Relaxed structures from a DFT study of CH3C(CH)CHC(C)CH2 adsorbed on Ru(10-15)

They can include metastable forms and reference structures, such as a clean host or a free molecule. Learned potentials proposed many of the starting structures, and made any amorphous part.

A slab (C7H7Ru80), relaxed in rev-vdW-DF2 with the first 40 atoms held:
94
Lattice="12.5651 0 0 -1.1695 10.7792 0 0 0 25" pbc="T T F"
Ru 6.883 0.747 6
Ru 6.591 3.442 6
Ru 6.299 6.136 6
Ru 6.006 8.831 6
Ru 0.308 0.034 6.134
Ru 0.016 2.728 6.134
Ru -0.276 5.423 6.134
Ru -0.569 8.118 6.134
Ru 4.544 1.856 6.803
Ru 4.252 4.551 6.803
Ru 3.96 7.246 6.803
Ru 3.667 9.941 6.803
Ru 10.535 1.143 6.937
Ru 10.242 3.838 6.937
Ru 9.95 6.533 6.937
Ru 9.657 9.227 6.937
Ru 2.498 0.271 7.607
Ru 2.205 2.966 7.607
Ru 1.913 5.661 7.607
Ru 1.621 8.355 7.607
Ru 8.196 2.252 7.741
Ru 7.903 4.947 7.741
Ru 7.611 7.642 7.741
Ru 7.318 10.337 7.741
Ru 0.159 1.381 8.411
Ru -0.134 4.075 8.411
Ru -0.426 6.77 8.411
Ru -0.718 9.465 8.411
Ru 6.149 0.667 8.544
Ru 5.857 3.362 8.544
Ru 5.564 6.057 8.544
Ru 5.272 8.752 8.544
Ru 10.385 2.49 9.214
Ru 10.092 5.185 9.214
Ru 9.8 7.88 9.214
Ru 9.508 10.574 9.214
Ru 3.81 1.777 9.348
Ru 3.518 4.471 9.348
Ru 3.225 7.166 9.348
Ru 2.933 9.861 9.348
Ru 8.349 0.9 10.017
Ru 8.057 3.599 10.008
Ru 7.758 6.292 10.016
Ru 7.442 8.992 9.985
Ru 1.768 0.184 10.131
Ru 1.476 2.888 10.117
Ru 1.187 5.582 10.116
Ru 0.892 8.278 10.134
Ru 5.995 2.023 10.796
Ru 5.708 4.703 10.796
Ru 5.427 7.411 10.803
Ru 5.131 10.094 10.802
Ru 11.97 1.301 10.933
Ru 11.669 3.996 10.942
Ru 11.378 6.695 10.936
Ru 11.119 9.38 10.935
Ru 3.933 0.433 11.643
Ru 3.636 3.124 11.636
Ru 3.346 5.812 11.643
Ru 3.05 8.508 11.639
Ru 9.626 2.402 11.739
Ru 9.335 5.103 11.729
Ru 9.068 7.74 11.713
Ru 8.776 10.536 11.767
Ru 1.604 1.581 12.324
Ru 1.263 4.235 12.329
Ru 1.012 6.896 12.323
Ru 0.757 9.63 12.359
Ru 7.524 0.853 12.478
Ru 7.265 3.516 12.473
Ru 6.947 6.174 12.478
Ru 6.651 8.894 12.595
Ru 12.225 0.018 13.138
Ru 11.889 2.674 13.088
Ru 11.6 5.36 13.098
Ru 5.311 1.942 13.233
Ru 5.02 4.629 13.233
Ru 4.725 7.325 13.233
Ru 11.316 8.005 13.213
C 8.574 9.073 13.198
Ru 4.439 10.026 13.233
C 9.484 8.975 14.333
C -0.344 9.409 14.447
H 9.279 6.845 14.667
H 0.742 9.428 14.699
C 9.919 7.709 14.868
C 10.006 10.224 14.935
H 10.466 0.17 15.342
C 11.405 10.277 15.255
H 10.408 7.719 15.846
H 1.6 0.743 16.018
C 0.576 0.44 16.278
H -0.044 1.345 16.37
H -0.568 10.73 17.266

A slab (C7H7Ru80), relaxed in rev-vdW-DF2 with the first 40 atoms held:
94
Lattice="12.5651 0 0 -1.1695 10.7792 0 0 0 25" pbc="T T F"
Ru 6.883 0.747 6
Ru 6.591 3.442 6
Ru 6.299 6.136 6
Ru 6.006 8.831 6
Ru 0.308 0.034 6.134
Ru 0.016 2.728 6.134
Ru -0.276 5.423 6.134
Ru -0.569 8.118 6.134
Ru 4.544 1.856 6.803
Ru 4.252 4.551 6.803
Ru 3.96 7.246 6.803
Ru 3.667 9.941 6.803
Ru 10.535 1.143 6.937
Ru 10.242 3.838 6.937
Ru 9.95 6.533 6.937
Ru 9.657 9.227 6.937
Ru 2.498 0.271 7.607
Ru 2.205 2.966 7.607
Ru 1.913 5.661 7.607
Ru 1.621 8.355 7.607
Ru 8.196 2.252 7.741
Ru 7.903 4.947 7.741
Ru 7.611 7.642 7.741
Ru 7.318 10.337 7.741
Ru 0.159 1.381 8.411
Ru -0.134 4.075 8.411
Ru -0.426 6.77 8.411
Ru -0.718 9.465 8.411
Ru 6.149 0.667 8.544
Ru 5.857 3.362 8.544
Ru 5.564 6.057 8.544
Ru 5.272 8.752 8.544
Ru 10.385 2.49 9.214
Ru 10.092 5.185 9.214
Ru 9.8 7.88 9.214
Ru 9.508 10.574 9.214
Ru 3.81 1.777 9.348
Ru 3.518 4.471 9.348
Ru 3.225 7.166 9.348
Ru 2.933 9.861 9.348
Ru 8.346 0.906 10.021
Ru 8.055 3.599 10.009
Ru 7.758 6.294 10.014
Ru 7.449 8.987 9.998
Ru 1.763 0.188 10.12
Ru 1.471 2.888 10.12
Ru 1.185 5.577 10.12
Ru 0.89 8.278 10.121
Ru 5.995 2.021 10.797
Ru 5.706 4.702 10.799
Ru 5.424 7.41 10.802
Ru 5.132 10.093 10.802
Ru 11.662 4.011 10.903
Ru 11.127 9.383 10.942
Ru 11.98 1.303 10.951
Ru 11.378 6.703 10.957
Ru 3.934 0.428 11.641
Ru 3.636 3.128 11.638
Ru 3.343 5.806 11.643
Ru 3.049 8.505 11.639
Ru 9.641 2.412 11.736
Ru 9.34 5.1 11.729
Ru 9.069 7.747 11.741
Ru 8.766 10.533 11.731
Ru 1.637 1.549 12.319
Ru 1.261 4.217 12.325
Ru 0.98 6.918 12.343
Ru 0.746 9.594 12.336
Ru 7.523 0.85 12.48
Ru 7.263 3.514 12.474
Ru 6.943 6.175 12.48
Ru 6.644 8.902 12.599
Ru 11.586 5.311 13.096
Ru 11.355 8.025 13.142
Ru 5.308 1.945 13.233
Ru 11.897 2.632 13.162
Ru 5.02 4.628 13.236
Ru 4.722 7.321 13.232
C 8.554 9.081 13.195
Ru 4.434 10.029 13.235
Ru 11.06 10.764 13.153
C 9.457 9.211 14.35
H 10.042 0.505 14.56
C -0.017 1.555 14.794
H 9.459 7.114 14.817
C 9.697 10.59 14.757
C 10.084 8.013 14.873
H 0.929 1.921 15.227
C 12.086 0.345 15.368
H 10.654 8.104 15.802
H -0.307 9.559 16.062
C -0.863 10.425 16.452
H 1.042 0.337 16.885
H 11.037 10.071 17.253
